Relaxed point defects in K4SnSe4 (Pnma)

Each is one defect in a periodic cell, named by the atoms that it adds and removes. Nearby atoms may have rearranged, and its site needn't be the most stable one. Unless it was free, the lattice is the bulk crystal's, which may come from another functional.

Se in place of one K atom (K31Se33Sn8, charge +2, atomic moments summing to 0.6 μB), loosely relaxed in r2SCAN:
72
Lattice="0 10.2866 -8.3796 0 10.2866 8.3796 14.6896 0 0" pbc="T T T"
Se 6.088 10.721 -7.269
K 10.746 9.929 -6.999
Sn 12.67 13.008 -6.159
K 3.502 9.31 -5.838
Se 13.737 10.832 -5.37
Se 10.303 13.014 -5.249
Se 1.594 11.5 -4.612
Se 9.981 7.807 -4.497
K 7.299 9.95 -4.263
K 13.416 7.814 -4.066
Se 4.049 12.374 -4.031
Se 4.888 7.705 -3.262
Se 1.19 5.891 -3.212
Se 0.831 15.719 -2.949
K 11.368 4.731 -2.786
K 11.399 10.915 -2.775
K 11.608 15.03 -2.784
Se 1.32 10.152 -2.632
Sn 2.539 7.791 -2.346
Sn 9.845 18.074 -1.958
Sn 9.789 7.8 -1.95
K 3.839 14.711 -1.365
K 3.969 4.659 -1.338
Se 8.691 15.939 -1.302
Se 8.629 5.697 -1.161
Se 8.516 9.84 -1.235
K 4.247 10.709 -1.167
Se 12.15 7.87 -0.947
Se 12.183 18.113 -0.925
Se 12.564 2.774 -0.301
K 6.193 17.843 -0.307
K 14.663 5.48 -0.206
Se 12.037 12.929 -0.209
K 6.223 7.646 -0.032
K 8.523 12.927 0.147
K 14.57 15.33 0.128
K 8.382 2.679 0.22
Se 2.552 7.813 0.175
Se 2.407 17.674 0.154
K 14.648 10.575 0.257
Se 2.362 2.414 0.755
Se 2.58 12.718 1.102
Se 6.065 14.873 1.163
Se 5.853 4.53 1.422
K 10.789 5.744 1.363
K 10.592 9.928 1.361
Se 6.233 10.748 1.355
K 10.638 16.023 1.363
Sn 4.662 2.366 1.835
Sn 4.954 12.796 2.058
Sn 12.173 12.967 2.337
K 2.793 5.187 2.831
K 3.417 9.628 2.806
K 3.318 15.778 2.772
Se 13.872 4.876 2.982
Se 13.36 10.914 3.145
Se 13.436 14.998 3.096
Se 9.817 13 3.317
Se 9.974 7.853 3.868
K 7.397 5.603 4.107
K 1.139 12.865 4.175
K 7.383 15.384 4.18
K 13.371 7.89 4.314
K 7.568 10.584 4.269
Se 4.828 12.909 4.602
Se 4.581 7.314 5.04
Se 1.238 9.684 5.258
K 11.358 10.955 5.687
Sn 2.251 7.533 6.005
K 4.042 10.646 6.861
Se 8.584 9.8 7.266
K 0.065 10.197 8.281

Se in place of one K atom (K31Se33Sn8, charge -2, atomic moments summing to 0.6 μB), loosely relaxed in r2SCAN:
72
Lattice="0 10.2866 -8.3796 0 10.2866 8.3796 14.6896 0 0" pbc="T T T"
Se 6.189 10.929 -7.23
K 10.828 9.808 -7.148
K 3.445 9.951 -5.593
Se 13.611 10.839 -5.577
Se 9.996 12.845 -5.36
Se 9.977 7.782 -4.652
K 1.237 13.127 -4.446
K 7.484 10.455 -4.308
K 13.642 7.749 -4.175
Se 4.929 12.847 -3.885
Se 4.954 7.737 -3.392
Se 1.343 5.663 -3.103
Se 1.346 9.797 -3.133
K 11.547 10.843 -2.977
K 11.489 14.866 -2.95
Se 1.386 16.035 -2.925
K 11.465 4.701 -2.773
Sn 2.581 7.751 -2.405
Sn 9.844 7.79 -2.107
Sn 9.779 17.948 -2.057
Se 13.81 12.84 -1.948
K 4.107 14.941 -1.459
K 4.039 10.831 -1.383
K 4.11 4.736 -1.326
Se 8.628 5.736 -1.306
Se 8.64 9.849 -1.319
Se 8.571 15.887 -1.299
Se 12.193 7.749 -1.094
Se 12.161 17.936 -1.111
Se 12.219 2.514 -0.485
K 6.236 7.764 -0.226
K 0.225 0.133 -0.096
K 8.59 2.576 -0.052
K 0.105 10.371 -0.131
Se 11.691 12.891 -0.132
K 0.04 15.275 -0.068
K 0.374 5.22 0.005
K 6.269 18.047 0.048
Se 2.77 7.728 0.123
K 8.413 12.835 0.164
Se 2.651 18.169 0.363
Se 2.654 2.596 0.879
Se 2.593 12.866 0.979
Se 6.299 4.69 1.097
K 10.724 9.764 1.238
Se 6.103 10.753 1.25
Se 6.115 14.895 1.171
K 10.584 5.66 1.319
K 10.688 15.94 1.253
Sn 4.983 2.735 1.946
Sn 4.914 12.838 2.017
Sn 12.363 2.603 2.062
Sn 12.07 12.86 2.386
Se 13.43 4.78 2.729
K 3.372 15.994 2.731
K 3.458 9.413 2.806
Se 13.412 10.798 2.954
Se 13.417 14.899 3.008
Se 9.76 12.875 3.527
Se 9.847 7.776 3.776
K 1.19 12.847 4.016
K 7.374 15.438 4.14
K 7.07 5.419 4.157
K 7.383 10.347 4.24
K 13.713 7.704 4.277
Se 4.863 12.942 4.553
Se 1.379 9.837 5.311
Se 5.006 7.882 5.374
K 11.402 10.692 5.525
Sn 2.584 7.792 6.187
K 4.154 10.845 6.999
Se 8.634 9.726 7.195

Se in place of one Sn atom (K32Se33Sn7, charge +2), loosely relaxed in r2SCAN:
72
Lattice="0 10.2866 -8.3796 0 10.2866 8.3796 14.6896 0 0" pbc="T T T"
Se 6.647 10.831 -7.597
K 10.529 9.74 -6.876
Sn 12.261 12.855 -6.22
K 3.399 9.871 -5.564
Se 13.426 10.771 -5.419
Se 9.901 12.852 -5.22
Se 9.749 7.509 -4.39
K 7.375 10.147 -4.27
K 1.039 12.856 -4.291
Se 5.137 12.851 -4.098
K 13.547 7.722 -4.027
Se 4.814 7.765 -3.247
Se 1.236 5.679 -2.96
Se 1.27 9.826 -2.975
Se 1.268 15.887 -2.976
K 11.369 4.675 -2.849
K 11.365 10.811 -2.795
K 11.361 14.905 -2.795
Sn 2.463 7.74 -2.221
Sn 9.63 7.733 -1.87
Sn 9.627 17.985 -1.874
K 4.114 4.699 -1.421
K 4.044 10.816 -1.365
K 4.043 14.899 -1.369
Se 8.47 9.816 -1.183
Se 8.469 15.898 -1.188
Se 8.317 5.559 -1.127
Se 11.968 7.634 -0.899
Se 11.97 18.071 -0.903
Se 12.265 2.569 -0.393
Se 12.038 12.857 -0.287
K 8.984 2.561 -0.063
K 6.031 7.839 -0.095
K 6.033 17.882 -0.094
K 14.509 5.39 -0.042
K 0.071 10.424 0.046
K 0.066 15.293 0.042
K 14.507 20.317 -0.045
K 8.461 12.858 0.189
Se 2.625 7.68 0.327
Se 2.624 18.038 0.326
Se 6.688 4.628 0.752
Se 2.474 12.857 0.933
Se 3.07 2.572 1.099
Se 6.046 10.814 1.214
Se 6.043 14.901 1.207
K 10.617 9.845 1.378
K 10.616 15.867 1.372
K 10.521 5.675 1.505
Se 5.309 2.575 1.899
Sn 4.809 12.858 1.976
Sn 12.224 12.856 2.261
K 3.391 5.56 2.816
K 3.267 9.757 2.848
K 3.265 15.96 2.846
Se 13.424 4.652 2.961
Se 13.43 10.78 3.001
Se 13.43 14.934 2.999
Se 9.864 12.856 3.279
Se 9.755 7.904 3.983
K 7.376 5.281 4.107
K 1.118 12.858 4.112
K 7.255 10.397 4.184
K 7.252 15.302 4.17
K 13.542 7.701 4.35
Se 4.672 12.857 4.516
Se 4.812 7.66 5.132
Se 1.232 9.746 5.415
K 11.364 10.745 5.531
Sn 2.46 7.687 6.158
K 4.106 10.731 6.96
Se 8.32 9.854 7.274

Se in place of one Sn atom (K32Se33Sn7, charge +1, atomic moments summing to 0.6 μB), loosely relaxed in r2SCAN:
72
Lattice="0 10.2866 -8.3796 0 10.2866 8.3796 14.6896 0 0" pbc="T T T"
Se 6.303 10.943 -7.368
K 10.625 9.739 -6.961
Sn 12.261 12.853 -6.218
K 3.394 9.858 -5.548
Se 13.458 10.787 -5.426
Se 9.904 12.852 -5.211
Se 9.825 7.621 -4.473
K 1.118 12.857 -4.303
K 7.293 5.116 -4.152
K 7.411 10.275 -4.247
K 13.54 7.727 -4.053
Se 4.984 12.86 -3.933
Se 4.822 7.751 -3.231
Se 1.238 5.682 -2.982
Se 1.271 9.817 -2.974
Se 1.273 15.898 -2.975
K 11.331 4.673 -2.858
K 11.378 10.782 -2.82
K 11.378 14.925 -2.821
Sn 2.467 7.737 -2.219
Sn 9.683 7.719 -1.932
Sn 9.689 17.99 -1.937
K 4.053 4.676 -1.402
K 4.063 10.808 -1.351
K 4.064 14.908 -1.352
Se 8.53 9.818 -1.213
Se 8.53 15.891 -1.219
Se 8.433 5.658 -1.082
Se 12.052 7.687 -0.965
Se 12.058 18.016 -0.969
Se 12.167 2.568 -0.387
Se 12.077 12.854 -0.311
K 14.54 5.342 -0.055
K 6.105 7.807 -0.097
K 6.11 17.909 -0.102
K 14.538 20.363 -0.058
K 8.771 2.562 -0.028
K 0.045 10.383 0.025
K 0.039 15.333 0.021
K 8.47 12.857 0.162
Se 2.624 7.68 0.329
Se 2.627 18.038 0.327
Se 2.798 2.577 1.032
Se 6.327 4.499 0.989
Se 2.512 12.858 0.961
Se 6.075 10.802 1.243
Se 6.075 14.914 1.242
K 10.621 5.676 1.418
K 10.627 9.814 1.353
K 10.624 15.895 1.351
Se 5.074 2.579 1.924
Sn 4.852 12.858 2.001
Sn 12.23 12.856 2.237
K 3.395 5.576 2.83
K 3.287 9.761 2.839
K 3.286 15.957 2.837
Se 13.456 4.634 2.954
Se 13.434 10.784 2.996
Se 13.434 14.93 2.994
Se 9.869 12.856 3.24
Se 9.833 7.8 3.902
K 7.411 5.152 4.126
K 1.129 12.858 4.095
K 7.292 10.304 4.23
K 13.54 7.696 4.323
Se 4.699 12.857 4.539
Se 4.822 7.678 5.147
Se 1.237 9.746 5.395
K 11.33 10.75 5.521
Sn 2.468 7.693 6.159
K 4.048 10.757 6.98
Se 8.444 9.76 7.293

K in place of one Se atom (K33Se31Sn8, charge +1), relaxed in r2SCAN:
72
Lattice="0 10.2866 -8.3796 0 10.2866 8.3796 14.6896 0 0" pbc="T T T"
K 10.583 9.857 -7.094
Se 5.913 10.832 -7.075
Sn 12.384 12.862 -6.269
Se 13.721 10.844 -5.54
K 3.367 9.63 -5.409
Se 10.052 12.855 -5.248
Se 9.991 7.681 -4.629
K 7.158 10.48 -4.168
K 7.163 15.235 -4.174
K 13.569 7.582 -4.033
K 1.202 12.86 -3.871
Se 4.6 12.86 -3.809
Se 4.809 7.691 -3.06
Se 1.184 9.587 -2.964
K 11.469 10.717 -2.953
Se 1.183 16.14 -2.958
K 11.399 4.634 -2.876
K 11.463 14.997 -2.949
Se 1.376 5.405 -2.496
Sn 9.677 7.7 -2.105
Sn 2.483 7.645 -2.014
Sn 2.488 18.077 -2.008
K 4.571 4.745 -1.56
Se 8.524 5.605 -1.306
Se 8.543 9.784 -1.311
K 4.057 10.764 -1.328
K 4.06 14.952 -1.327
Se 8.538 15.934 -1.312
Se 12.02 7.758 -1.072
Se 12.013 17.962 -1.077
Se 12.237 2.591 -0.424
Se 12.219 12.856 -0.419
K 0.172 10.517 0.013
K 8.509 12.857 -0.02
K 0.184 15.177 0.014
K 0.859 2.532 0.104
K 6.263 7.69 0.052
K 6.26 18.024 0.053
K 8.238 2.573 0.222
K 14.468 6.234 0.184
K 14.477 19.429 0.2
Se 2.596 7.971 0.511
Se 2.614 17.732 0.513
Se 2.564 12.854 1.006
K 10.695 9.809 1.224
Se 6.147 10.79 1.167
Se 6.15 14.922 1.167
K 10.694 15.908 1.22
Se 5.909 4.597 1.3
K 10.587 5.573 1.284
Sn 4.369 2.57 1.916
Sn 4.962 12.856 1.922
Sn 12.322 12.858 2.133
Se 13.716 4.588 2.861
Se 13.501 10.784 2.939
Se 13.501 14.934 2.933
K 3.364 5.798 2.972
K 3.335 9.908 3.042
K 3.345 15.808 3.044
Se 9.951 12.858 3.081
Se 9.977 7.745 3.747
K 7.588 10.373 4.01
K 7.587 15.342 4.014
K 1.135 12.859 4.085
K 13.562 7.846 4.343
Se 4.83 12.859 4.462
Se 4.809 7.744 5.314
K 11.402 10.803 5.516
Se 1.382 10.036 5.913
Sn 9.671 7.733 6.272
K 4.592 10.686 6.816
Se 8.519 9.828 7.073

K in place of one Se atom (K33Se31Sn8, charge +3), relaxed in r2SCAN:
72
Lattice="0 10.2866 -8.3796 0 10.2866 8.3796 14.6896 0 0" pbc="T T T"
K 10.623 9.802 -7.069
Se 6.044 10.808 -7.03
Sn 12.288 12.867 -6.263
Sn 5.341 12.859 -5.941
Se 13.638 10.835 -5.588
K 3.189 9.7 -5.401
Se 9.978 12.849 -5.2
Se 9.94 7.567 -4.581
K 7.344 9.634 -4.25
K 13.503 7.575 -4.016
Se 3.97 12.86 -3.928
K 0.599 12.856 -3.557
Se 4.757 7.709 -3.15
K 11.366 4.641 -2.926
Se 1.13 9.537 -2.913
K 11.404 10.706 -2.931
K 11.393 15.007 -2.924
Se 1.133 16.184 -2.906
Se 1.423 5.323 -2.457
Sn 2.464 7.599 -2.022
Sn 9.657 7.651 -2.043
K 4.701 4.787 -1.645
Se 8.535 9.769 -1.312
K 4.044 10.702 -1.303
K 4.048 15.012 -1.302
Se 8.533 15.953 -1.313
Se 8.408 5.603 -1.238
Se 11.991 7.698 -1.045
Se 11.987 18.029 -1.049
K 0.484 2.544 -0.52
Se 12.319 12.852 -0.453
Se 11.96 2.61 -0.411
K 8.527 12.858 -0.058
K 6.208 7.818 -0.028
K 6.214 17.898 -0.027
K 8.583 2.576 0.095
K 0.184 10.49 0.061
K 0.204 15.184 0.053
K 14.504 6.299 0.225
K 14.526 19.353 0.229
Se 2.732 7.891 0.491
Se 2.763 17.815 0.49
Se 2.591 12.851 0.889
K 10.704 9.837 1.22
Se 6.168 10.8 1.154
Se 6.169 14.912 1.154
K 10.705 15.886 1.215
Se 6.04 4.625 1.347
K 10.617 5.634 1.308
Sn 4.961 12.856 1.882
Sn 12.373 12.859 2.112
Se 13.615 4.611 2.838
Se 13.526 14.939 2.944
K 3.182 5.73 2.979
K 3.348 9.899 3.004
Se 13.524 10.785 2.961
Se 9.984 12.861 3.02
K 3.354 15.816 3.008
Se 9.927 7.866 3.795
K 1.215 12.86 3.924
K 7.639 10.515 3.997
K 7.635 15.203 4
K 7.337 5.796 4.129
K 13.493 7.846 4.357
Se 4.798 12.859 4.426
Se 4.765 7.722 5.22
K 11.375 10.806 5.477
Se 1.43 10.104 5.934
Sn 9.654 7.784 6.333
Sn 2.478 7.83 6.358
K 4.711 10.642 6.734
Se 8.409 9.834 7.142

K in place of one Se atom (K33Se31Sn8, charge -1), relaxed in r2SCAN:
72
Lattice="0 10.2866 -8.3796 0 10.2866 8.3796 14.6896 0 0" pbc="T T T"
K 10.632 9.932 -7.23
Se 6.152 10.801 -7.13
Sn 12.539 12.887 -6.235
Se 13.472 10.36 -5.82
K 3.504 9.671 -5.413
Se 9.999 12.779 -5.249
K 1.107 12.405 -4.557
Se 10.085 7.699 -4.539
K 7.586 10.642 -4.242
K 13.554 7.634 -3.873
Se 4.647 12.853 -3.848
Se 4.745 7.507 -3.07
K 11.477 10.662 -3.148
K 11.421 14.933 -3.12
K 11.582 4.69 -3.015
Se 1.271 9.628 -2.918
Se 1.145 5.467 -2.742
Sn 2.234 17.708 -2.156
Sn 2.4 7.548 -2.065
Sn 9.803 7.675 -2.009
K 4.105 4.511 -1.383
K 4.039 10.704 -1.352
Se 8.571 5.618 -1.277
Se 8.583 9.744 -1.286
K 4.242 15.03 -1.314
Se 8.542 15.924 -1.314
Se 12.038 18.012 -1.193
K 0.041 14.733 -1.058
Se 12.118 7.646 -0.883
Se 11.925 2.641 -0.553
Se 12.115 12.665 -0.607
K 0.021 0.957 -0.332
K 6.203 7.666 -0.06
K 8.534 12.849 -0.056
K 6.206 18.004 -0.135
K 14.646 10.085 0.004
K 8.532 2.559 0.077
Se 2.93 18.052 0.44
K 14.673 5.192 0.474
Se 2.52 7.671 0.472
Se 2.605 2.593 0.911
Se 2.602 12.853 0.869
K 14.451 18.025 0.886
Se 6.16 10.763 1.143
Se 6.131 4.622 1.198
Se 6.177 14.876 1.241
K 10.604 16.042 1.229
K 10.612 5.416 1.26
K 10.636 9.842 1.263
Sn 4.934 12.805 1.939
Sn 12.346 12.983 1.905
Sn 4.921 2.581 1.986
Se 13.658 15.099 2.385
K 3.215 15.842 2.848
K 3.301 9.721 2.95
Se 13.441 10.95 2.898
Se 10.019 13.105 2.946
K 2.963 5.509 3.044
Se 9.825 7.674 3.67
Se 14.465 4.972 3.99
K 1.173 12.834 3.986
K 7.174 5.302 4.154
K 13.543 7.951 4.247
K 7.057 9.961 4.157
K 7.408 15.372 4.159
Se 4.716 12.724 4.473
Se 4.724 7.582 5.139
K 11.221 10.914 5.365
Se 1.29 9.762 5.518
Sn 9.69 7.705 6.214
Se 8.513 9.781 7.011
K 4.026 10.553 7.085

K in place of one Se atom (K33Se31Sn8, charge +2, atomic moments summing to 0.5 μB), relaxed in r2SCAN:
72
Lattice="0 10.2866 -8.3796 0 10.2866 8.3796 14.6896 0 0" pbc="T T T"
K 10.62 9.831 -7.111
Se 6.003 10.802 -7.098
Sn 12.321 12.863 -6.243
Se 13.69 10.845 -5.578
K 3.346 9.632 -5.403
Se 10.014 12.854 -5.17
Se 9.908 7.702 -4.612
K 7.33 10.229 -4.193
K 13.542 7.583 -4.025
K 1.028 12.858 -3.777
Se 4.572 12.86 -3.776
Se 4.801 7.69 -3.098
Se 1.177 9.56 -2.957
K 11.375 4.651 -2.884
K 11.466 10.713 -2.913
K 11.453 15.001 -2.906
Se 1.176 16.165 -2.949
Se 1.392 5.362 -2.455
Sn 9.657 7.699 -2.076
Sn 2.487 7.619 -2.018
Sn 2.498 18.098 -2.013
K 4.645 4.758 -1.616
Se 8.474 5.616 -1.28
Se 8.542 9.784 -1.259
K 4.051 10.723 -1.307
K 4.056 14.992 -1.306
Se 8.536 15.938 -1.261
Se 12.009 7.738 -1.076
Se 12 17.984 -1.083
Se 11.992 2.595 -0.389
Se 12.241 12.855 -0.409
K 0.589 2.519 -0.241
K 6.224 7.758 0.017
K 0.165 10.513 0.026
K 8.514 12.858 -0.009
K 0.176 15.174 0.026
K 6.224 17.959 0.019
K 8.457 2.575 0.159
K 14.493 6.302 0.22
K 14.502 19.343 0.231
Se 2.652 7.958 0.503
Se 2.677 17.746 0.504
Se 2.562 12.854 0.936
K 10.695 9.802 1.25
Se 6.144 10.796 1.169
Se 6.147 14.916 1.17
K 10.694 15.917 1.245
Se 5.998 4.629 1.278
K 10.62 5.607 1.268
Sn 4.944 12.857 1.898
Sn 4.768 2.572 2.071
Sn 12.325 12.859 2.144
Se 13.676 4.591 2.838
Se 13.499 14.939 2.949
K 3.34 5.797 2.978
K 3.324 9.912 3.034
Se 13.498 10.782 2.957
K 3.334 15.802 3.038
Se 9.953 12.86 3.091
Se 9.892 7.729 3.763
K 7.589 10.389 4.004
K 1.167 12.859 4
K 7.588 15.33 4.007
K 7.327 5.204 4.183
K 13.534 7.843 4.348
Se 4.768 12.858 4.434
Se 4.804 7.743 5.274
K 11.376 10.787 5.511
Se 1.398 10.072 5.95
Sn 9.65 7.736 6.299
K 4.668 10.671 6.76
Se 8.469 9.82 7.098

K in place of one Sn atom (K33Se32Sn7, charge -3), relaxed in r2SCAN:
72
Lattice="0 10.2866 -8.3796 0 10.2866 8.3796 14.6896 0 0" pbc="T T T"
Se 6.347 10.278 -7.097
K 10.264 9.872 -6.982
Sn 12.168 12.855 -6.237
K 3.521 9.834 -5.541
Se 13.371 10.787 -5.49
Se 9.854 12.858 -5.131
Se 10.168 7.673 -4.601
K 1.247 12.854 -4.6
K 7.222 5.352 -4.165
K 13.566 7.746 -4.177
K 7.148 10.545 -4.077
K 7.155 15.169 -4.084
Se 4.835 12.859 -3.348
Se 4.76 7.7 -3.153
Se 1.196 5.704 -3.012
Se 1.227 9.81 -3.046
Se 1.226 15.903 -3.044
K 11.375 4.634 -2.929
K 11.449 10.813 -2.905
K 11.451 14.899 -2.905
Sn 2.396 7.749 -2.19
Sn 9.927 7.725 -2.068
Sn 9.928 17.988 -2.072
Se 8.641 5.714 -1.353
Se 8.747 9.83 -1.32
Se 8.747 15.884 -1.321
K 3.902 10.84 -1.193
K 3.904 14.877 -1.192
K 4.059 4.707 -1.108
Se 12.247 7.734 -0.984
Se 12.247 17.978 -0.988
Se 11.848 2.572 -0.381
Se 12.264 12.856 -0.42
K 6.334 7.843 -0.178
K 6.337 17.87 -0.181
K 14.635 10.179 -0.064
K 8.31 12.858 -0.052
K 14.634 15.532 -0.063
K 0.022 0.184 -0.04
K 0.023 4.952 -0.038
K 8.194 2.571 0.194
Se 2.432 7.777 0.358
Se 2.432 17.937 0.357
Se 2.136 2.566 0.56
Se 6.341 5.143 1.278
K 10.701 9.803 1.294
Se 6.085 10.789 1.304
Se 2.525 12.857 1.3
Se 6.085 14.926 1.306
K 10.703 15.911 1.293
K 10.287 5.557 1.389
K 4.929 2.567 1.977
Sn 12.343 12.856 2.128
Sn 4.932 12.857 2.156
K 3.521 5.59 2.844
Se 13.376 4.633 2.892
K 3.267 9.756 2.861
K 3.266 15.959 2.861
Se 13.539 10.811 2.959
Se 9.948 12.856 3.029
Se 13.538 14.901 2.959
Se 10.167 7.749 3.775
K 13.566 7.678 4.198
K 7.224 10.082 4.212
K 1.216 12.856 4.421
Se 4.903 12.856 4.696
Se 4.76 7.726 5.226
Se 1.195 9.721 5.365
K 11.38 10.792 5.452
Sn 2.395 7.677 6.188
Se 8.643 9.714 7.021
K 4.062 10.717 7.271

K in place of one Sn atom (K33Se32Sn7, charge -2, atomic moments summing to 0.6 μB), relaxed in r2SCAN:
72
Lattice="0 10.2866 -8.3796 0 10.2866 8.3796 14.6896 0 0" pbc="T T T"
Se 6.471 10.267 -7.207
K 10.397 9.817 -6.977
Sn 12.16 12.857 -6.203
K 3.489 9.923 -5.568
Se 13.359 10.785 -5.458
Se 9.835 12.858 -5.124
K 1.246 12.856 -4.589
Se 10.066 7.656 -4.529
K 7.225 5.328 -4.166
K 13.537 7.739 -4.12
K 7.203 10.492 -4.089
K 7.203 15.219 -4.091
Se 4.848 12.854 -3.528
Se 4.77 7.736 -3.242
Se 1.209 5.711 -3.004
Se 1.224 9.821 -3.043
Se 1.224 15.89 -3.041
K 11.367 4.649 -2.894
K 11.412 10.808 -2.864
K 11.41 14.907 -2.864
Sn 2.423 7.766 -2.227
Sn 9.853 7.721 -1.994
Sn 9.85 17.994 -1.993
Se 8.555 5.692 -1.265
Se 8.685 9.824 -1.254
K 3.932 10.882 -1.267
K 3.931 14.827 -1.267
Se 8.683 15.89 -1.252
K 4.038 4.705 -1.205
Se 12.181 7.698 -0.937
Se 12.178 18.019 -0.937
Se 11.882 2.571 -0.357
Se 12.237 12.857 -0.386
K 6.175 7.917 -0.215
K 6.17 17.793 -0.215
K 0.049 0.215 -0.02
K 0.05 4.92 -0.021
K 14.669 10.197 -0.036
K 8.371 12.856 0.04
K 14.669 15.515 -0.035
K 8.397 2.574 0.14
Se 2.542 7.763 0.32
Se 2.544 17.949 0.32
Se 2.229 2.566 0.598
Se 6.461 5.157 1.177
Se 2.512 12.856 1.242
K 10.684 9.814 1.344
Se 6.079 10.799 1.29
Se 6.079 14.913 1.291
K 10.684 15.9 1.345
K 10.403 5.615 1.401
K 5.1 2.566 1.811
Sn 4.908 12.856 2.132
Sn 12.335 12.857 2.162
K 3.491 5.501 2.812
K 3.246 9.759 2.834
K 3.246 15.951 2.836
Se 13.36 4.641 2.922
Se 13.526 10.802 2.98
Se 13.527 14.911 2.98
Se 9.947 12.857 3.089
Se 10.064 7.775 3.852
K 7.227 10.1 4.212
K 13.536 7.686 4.259
K 1.206 12.856 4.369
Se 4.869 12.856 4.674
Se 4.77 7.691 5.139
Se 1.207 9.713 5.376
K 11.367 10.777 5.486
Sn 2.423 7.659 6.153
Se 8.549 9.735 7.116
K 4.039 10.72 7.172

Sn in place of one Se atom (K32Se31Sn9, charge -2), loosely relaxed in r2SCAN:
72
Lattice="0 10.2866 -8.3796 0 10.2866 8.3796 14.6896 0 0" pbc="T T T"
Se 6.158 10.745 -7.214
K 10.642 9.965 -7.085
K 3.379 9.688 -5.57
Se 13.358 10.708 -5.474
Se 9.829 12.927 -5.146
Se 9.889 7.756 -4.547
K 1.188 12.586 -4.513
K 7.468 10.462 -4.259
K 7.461 15.286 -4.26
K 7.338 5.122 -4.151
K 13.51 7.771 -4.044
Se 4.834 12.751 -3.89
Se 4.847 7.64 -3.217
Se 1.232 5.623 -2.982
Se 1.298 9.726 -2.958
K 11.289 10.895 -2.966
K 11.792 15.057 -2.926
K 11.315 4.601 -2.772
Sn 0.829 15.439 -2.676
Sn 2.496 7.658 -2.203
Sn 9.767 7.744 -2.007
Sn 9.746 17.993 -1.998
K 4.117 14.905 -1.389
K 4.025 4.564 -1.345
K 4.019 10.793 -1.338
Se 8.581 15.896 -1.271
Se 8.576 5.686 -1.176
Se 8.53 9.789 -1.236
Se 12.113 7.746 -0.978
Se 12.064 18.04 -0.932
Se 12.007 2.443 -0.485
Se 11.953 12.891 -0.337
K 6.145 17.936 -0.21
K 14.576 0.096 -0.079
K 6.157 7.69 -0.088
K 14.626 10.46 -0.068
K 8.487 12.863 0.038
K 8.555 2.573 0.134
K 0.044 5.083 0.075
Se 2.665 7.649 0.322
Se 2.716 17.97 0.302
K 14.614 16.017 0.424
Se 2.598 2.458 0.897
Se 2.577 12.851 1.075
Se 6.086 4.608 1.184
Se 6.12 10.771 1.198
Se 6.136 14.89 1.243
K 10.59 9.809 1.314
K 10.551 15.97 1.338
K 10.697 5.604 1.373
Sn 4.935 2.51 1.944
Sn 4.938 12.823 2.045
Sn 12.384 2.77 2.188
Sn 12.126 12.905 2.192
K 3.352 15.911 2.829
K 3.188 5.546 2.919
K 3.287 9.719 2.852
Se 13.363 10.846 2.908
Se 13.332 14.923 3.092
Se 9.764 12.897 3.176
Se 14.491 5.274 3.273
Se 9.971 7.729 3.832
K 1.066 12.832 4.12
K 7.186 10.074 4.198
K 13.516 8.025 4.458
Se 4.867 12.815 4.586
Se 4.772 7.699 5.1
Se 1.329 9.877 5.436
K 11.216 10.811 5.439
Sn 2.269 7.551 6.076
K 4.057 10.598 7.013
Se 8.497 9.756 7.13

Sn in place of one Se atom (K32Se31Sn9, charge -1, atomic moments summing to 0.5 μB), loosely relaxed in r2SCAN:
72
Lattice="0 10.2866 -8.3796 0 10.2866 8.3796 14.6896 0 0" pbc="T T T"
Se 6.145 10.748 -7.193
K 10.64 9.943 -7.077
K 3.396 9.672 -5.548
Se 13.333 10.725 -5.471
Se 9.806 12.897 -5.151
K 1.179 12.517 -4.563
Se 9.893 7.763 -4.536
K 7.464 15.241 -4.27
K 7.343 5.127 -4.154
K 7.458 10.442 -4.238
K 13.506 7.776 -4.025
Se 4.711 12.816 -3.901
Se 4.843 7.641 -3.213
Se 1.225 5.622 -2.97
Se 1.298 9.726 -2.961
K 11.284 10.866 -2.951
K 11.618 14.97 -2.979
K 11.309 4.609 -2.77
Sn 0.924 15.418 -2.684
Sn 2.491 7.657 -2.203
Sn 9.759 7.733 -1.998
Sn 9.786 17.973 -2.012
K 4.042 4.578 -1.371
K 4.03 10.781 -1.343
K 4.167 14.927 -1.316
Se 8.598 15.89 -1.286
Se 8.553 5.675 -1.191
Se 8.535 9.784 -1.222
Se 12.105 7.721 -0.958
Se 12.119 18.016 -0.956
Se 11.996 2.467 -0.447
Se 12.002 12.923 -0.351
K 6.179 17.947 -0.159
K 14.564 0.156 -0.059
K 6.16 7.693 -0.1
K 14.627 10.445 -0.075
K 8.5 12.854 0.046
K 8.542 2.556 0.12
K 0.021 5.116 0.08
Se 2.646 7.668 0.326
Se 2.684 17.964 0.317
K 14.589 15.956 0.433
Se 2.582 2.482 0.862
Se 2.585 12.878 1.047
Se 6.091 4.601 1.177
Se 6.116 10.769 1.2
K 10.633 5.582 1.329
K 10.606 9.807 1.312
Se 6.156 14.895 1.252
K 10.538 15.976 1.358
Sn 4.91 2.519 1.932
Sn 4.943 12.827 2.032
Sn 12.351 2.776 2.21
Sn 12.14 12.919 2.183
K 3.268 5.578 2.823
K 3.275 9.746 2.838
Se 13.38 10.865 2.906
K 3.355 15.896 2.854
Se 13.333 14.932 3.105
Se 9.778 12.888 3.162
Se 14.588 5.276 3.373
Se 10.007 7.699 3.824
K 1.081 12.844 4.109
K 7.221 10.124 4.188
K 13.464 8.056 4.381
Se 4.836 12.802 4.571
Se 4.752 7.651 5.125
Se 1.293 9.853 5.445
K 11.225 10.846 5.452
Sn 2.33 7.622 6.111
K 4.053 10.652 7.023
Se 8.531 9.725 7.127
